Relaxed point defects in Ti2GeSi (P21/m)

Each is one defect in a periodic cell, named by the atoms that it adds and removes. Nearby atoms may have rearranged, and its site needn't be the most stable one. Unless it was free, the lattice is the bulk crystal's, which may come from another functional.

One interstitial He atom (Ge12HeSi12Ti24), relaxed in r2SCAN with the lattice free:
49
Lattice="5.0211 -3.6897 6.6634 -5.0505 -3.6925 6.6752 -0.0031 -11.0729 0.0002" pbc="T T T"
Ti 0.623 -10.144 1.127
Ti 0.55 -6.456 1.062
Ti 0.619 -2.772 1.12
Ge 0.797 -12.001 3.006
Ge 0.779 -8.346 3.057
Ge 0.782 -4.567 3.052
Ge -0.847 -10.159 3.68
Ge -0.839 -6.45 3.678
Ge -0.855 -2.772 3.671
Ti 1.791 -10.179 4.633
Ti -3.238 -10.149 4.584
Ti -3.25 -6.459 4.604
Ti -3.238 -2.771 4.609
Ti 1.799 -2.748 4.634
Ti 1.769 -6.448 4.717
Ti -0.649 -12.029 5.538
Ti -0.656 -8.276 5.541
Ti -0.66 -4.611 5.564
Si -3.252 -11.99 6.398
Si 1.756 -12.005 6.424
Si -3.254 -8.311 6.397
Si 1.758 -8.31 6.422
Si -3.279 -4.614 6.394
Si 1.769 -4.596 6.435
Si -1.755 -10.152 6.848
Si -1.843 -13.861 6.947
Si -1.84 -6.441 6.943
Si 3.203 -13.836 6.984
Si 3.154 -10.155 6.963
Si 3.193 -6.459 6.991
Ti 0.581 -13.838 7.819
Ti 0.593 -10.149 7.821
Ti 0.587 -6.458 7.813
Ti -1.826 -12.088 8.735
Ti -1.82 -8.213 8.732
Ti -1.866 -15.691 8.754
Ti 3.167 -15.682 8.772
Ti 3.164 -11.987 8.769
He -3.109 -10.155 8.8
Ti 3.161 -8.318 8.762
Ge 0.773 -15.689 9.688
Ge 0.765 -11.99 9.692
Ge 0.766 -8.305 9.695
Ge -0.866 -13.856 10.374
Ge -0.907 -10.153 10.362
Ge -0.864 -6.446 10.378
Ti -0.683 -15.684 12.254
Ti -0.687 -11.998 12.255
Ti -0.694 -8.309 12.251
